Relaxed crystal structures

PdPtS2 (Pmmm), no spin, relaxed in r2SCAN:
{"group": "Pmmm", "cell": {"a": 3.498, "b": 3.496, "c": 6.142}, "sites": [["Pt", "1e", 0, 0.5, 0], ["Pd", "1d", 0.5, 0, 0.5], ["S", "2q", 0, 0, 0.2477]]}

PbPdO2 (Imma), relaxed in r2SCAN:
{"group": "Imma", "cell": {"a": 9.458, "b": 5.465, "c": 4.711}, "sites": [["Pb", "4e", 0, 0.25, 0.7722], ["Pd", "4c", 0.25, 0.25, 0.25], ["O", "8f", 0.3498, 0, 0]]}

CaPdGa2 (Cmcm), relaxed in r2SCAN:
{"group": "Cmcm", "cell": {"a": 4.33, "b": 10.104, "c": 6.925}, "sites": [["Ca", "4c", 0, 0.0741, 0.25], ["Pd", "4c", 0, 0.7899, 0.25], ["Ga", "8f", 0, 0.36, 0.0574]]}

EuPdGa2 (Cmcm), relaxed in r2SCAN:
{"group": "Cmcm", "cell": {"a": 4.283, "b": 10.752, "c": 7.044}, "sites": [["Eu", "4c", 0, 0.0633, 0.25], ["Pd", "4c", 0, 0.7851, 0.25], ["Ga", "8f", 0, 0.346, 0.0578]]}

YbPdGa2 (Cmcm), relaxed in r2SCAN:
{"group": "Cmcm", "cell": {"a": 4.387, "b": 9.977, "c": 6.702}, "sites": [["Yb", "4c", 0, 0.0849, 0.25], ["Pd", "4c", 0, 0.7962, 0.25], ["Ga", "8f", 0, 0.3695, 0.0562]]}

EuPdAl2 (Cmcm), relaxed in r2SCAN:
{"group": "Cmcm", "cell": {"a": 4.242, "b": 10.92, "c": 7.267}, "sites": [["Eu", "4c", 0, 0.0523, 0.25], ["Pd", "4c", 0, 0.781, 0.25], ["Al", "8f", 0, 0.3298, 0.0581]]}

YbPdAl2 (Cmcm), no spin, relaxed in r2SCAN:
{"group": "Cmcm", "cell": {"a": 4.249, "b": 10.005, "c": 7.141}, "sites": [["Yb", "4c", 0, 0.0651, 0.25], ["Pd", "4c", 0, 0.7846, 0.25], ["Al", "8f", 0, 0.3506, 0.0552]]}
